Relaxed surfaces of AlFe4B4 (Immm)

Miller indices refer to the conventional cell with roughly a = 2.9 Å, b = 18.9 Å, c = 2.9 Å. A slab's termination, or an adsorbate's site, needn't be the most stable one. Unless it was free, the lattice is the bulk crystal's, which may come from another functional.

A (121) slab with AlB2Fe2 beyond the crystal's formula (Al6B22Fe22, net moment 35.2 μB), relaxed in r2SCAN:
50
Lattice="4.0891 0 0 -0.0224 9.5028 0 0 0 24.7349" pbc="T T F"
B 1.005 2.945 7.091
Fe 3.077 3.543 7.29
Al 2.073 9.009 7.51
B 2.095 1.706 7.615
Fe 1.054 4.978 7.594
B 3.05 5.61 7.629
Fe 0.061 1.213 7.869
B 0.033 6.436 8.696
Fe 2.095 6.967 8.953
B 3.076 2.47 9.052
Fe 1.07 3.126 9.271
Al 0.028 8.568 9.283
Fe 3.105 4.612 9.572
Fe 2.085 0.716 9.723
B 1.034 5.288 9.672
B 0.043 1.285 9.867
B 2.089 6.01 10.873
Fe 0.049 6.612 11
B 1.064 2.033 11.09
Fe 3.12 2.662 11.205
Al 2.091 8.176 11.345
Fe 1.079 4.201 11.544
Fe 0.064 0.237 11.713
B 3.121 4.843 11.682
B 2.104 0.837 11.859
B 0.074 5.587 12.876
Fe 2.115 6.187 13.022
B 3.147 1.581 13.052
Fe 1.099 2.223 13.191
Al 0.066 7.751 13.39
Fe 3.148 3.762 13.53
B 1.115 4.391 13.645
Fe 2.108 9.315 13.735
B 0.089 0.414 13.862
B 2.136 5.139 14.868
Fe 0.094 5.708 15.012
B 1.144 1.136 15.063
Fe 3.163 1.812 15.163
Fe 1.109 3.298 15.464
Al 2.128 7.358 15.452
B 3.192 3.954 15.683
Fe 0.061 8.959 15.781
B 2.123 9.491 16.039
Fe 2.117 5.211 16.866
B 3.217 0.813 17.106
Fe 1.124 1.446 17.14
B 0.084 4.718 17.12
Al 0.084 6.917 17.225
Fe 3.191 2.881 17.445
B 1.174 3.479 17.644

A (121) slab with Al2B2Fe2 beyond the crystal's formula (Al7B22Fe22, net moment 36.5 μB), relaxed in r2SCAN:
51
Lattice="4.0891 0 0 -0.0224 9.5028 0 0 0 26.1192" pbc="T T F"
Al 0.004 9.393 7.273
Fe 2.114 1.586 7.512
B 4.081 2.11 7.593
B 1.043 3.021 8.58
B 2.005 6.899 8.563
Fe 3.11 3.542 8.906
Fe 0.041 7.459 8.885
Al 2.071 9.012 9.023
B 3.122 5.705 9.086
Fe 1.089 5.093 9.222
Fe 0.049 1.137 9.503
B 2.057 1.775 9.542
B -0.002 6.413 10.556
Fe 2.068 7.023 10.731
B 3.098 2.485 10.763
Fe 1.052 3.126 10.873
Al 0.021 8.613 11.073
Fe 3.09 4.64 11.186
Fe 2.088 0.721 11.434
B 1.044 5.261 11.365
B 0.039 1.306 11.576
B 2.081 5.997 12.578
Fe 0.035 6.592 12.705
B 1.08 2.062 12.769
Fe 3.122 2.68 12.9
Al 2.089 8.183 13.06
Fe 1.079 4.184 13.22
Fe 0.077 0.272 13.415
B 3.121 4.802 13.35
B 2.12 0.867 13.541
B 0.073 5.558 14.543
Fe 2.112 6.143 14.685
B 3.157 1.602 14.755
Fe 1.111 2.223 14.933
Al 0.068 7.754 15.047
Fe 3.149 3.737 15.246
B 1.103 4.379 15.356
Fe 2.11 9.343 15.388
B 0.113 0.45 15.563
B 2.144 5.088 16.577
Fe 0.063 5.727 16.616
Fe 3.112 1.771 16.898
B 1.079 1.159 17.033
Al 2.107 7.354 17.097
Fe 1.091 3.322 17.213
Fe 0.049 8.907 17.235
B 3.158 3.843 17.54
B 2.173 9.468 17.556
B 0.12 4.754 18.526
Fe 2.087 5.278 18.607
Al 0.085 6.974 18.846

A (121) slab with Al3B4Fe2 beyond the crystal's formula (Al8B24Fe22, net moment 39.6 μB), relaxed in r2SCAN:
54
Lattice="4.0891 0 0 -0.0224 9.5028 0 0 0 28.1158" pbc="T T F"
B 2.094 6.944 8.503
Al 0.078 7.494 8.454
B 1.025 3.012 8.767
Fe 3.131 3.589 9
Al 2.104 9.084 9.111
Fe 1.073 5.094 9.243
B 3.08 5.737 9.174
B 2.104 1.776 9.309
Fe 0.091 1.161 9.409
B -0.009 6.423 10.541
B 3.087 2.434 10.697
Fe 2.056 7.036 10.747
Fe 1.065 3.115 10.912
Al 0.028 8.608 11.086
Fe 3.09 4.634 11.219
Fe 2.092 0.699 11.409
B 1.05 5.283 11.366
B 0.039 1.303 11.539
B 2.081 6.001 12.588
B 1.074 2.04 12.746
Fe 0.038 6.599 12.722
Fe 3.118 2.669 12.878
Al 2.089 8.18 13.058
Fe 1.076 4.188 13.233
Fe 0.072 0.261 13.406
B 3.117 4.819 13.372
B 2.115 0.859 13.532
B 0.064 5.565 14.583
B 3.151 1.605 14.744
Fe 2.107 6.163 14.71
Fe 1.102 2.236 14.883
Al 0.067 7.746 15.058
Fe 3.15 3.754 15.238
B 1.105 4.384 15.37
Fe 2.119 9.327 15.394
B 0.098 0.423 15.527
B 2.14 5.121 16.577
Fe 0.086 5.725 16.707
B 1.128 1.141 16.75
Fe 3.178 1.79 16.896
Al 2.128 7.319 17.029
Fe 1.114 3.309 17.204
B 3.181 3.99 17.419
Fe 0.101 8.891 17.368
B 2.188 0.001 17.575
Fe 2.088 5.263 18.707
B 0.075 4.648 18.807
B 3.188 0.687 18.942
Fe 1.106 1.33 18.873
Al 0.053 6.843 19.005
Fe 3.137 2.835 19.116
B 1.153 3.412 19.349
B 0.062 8.983 19.613
Al 2.078 8.433 19.662
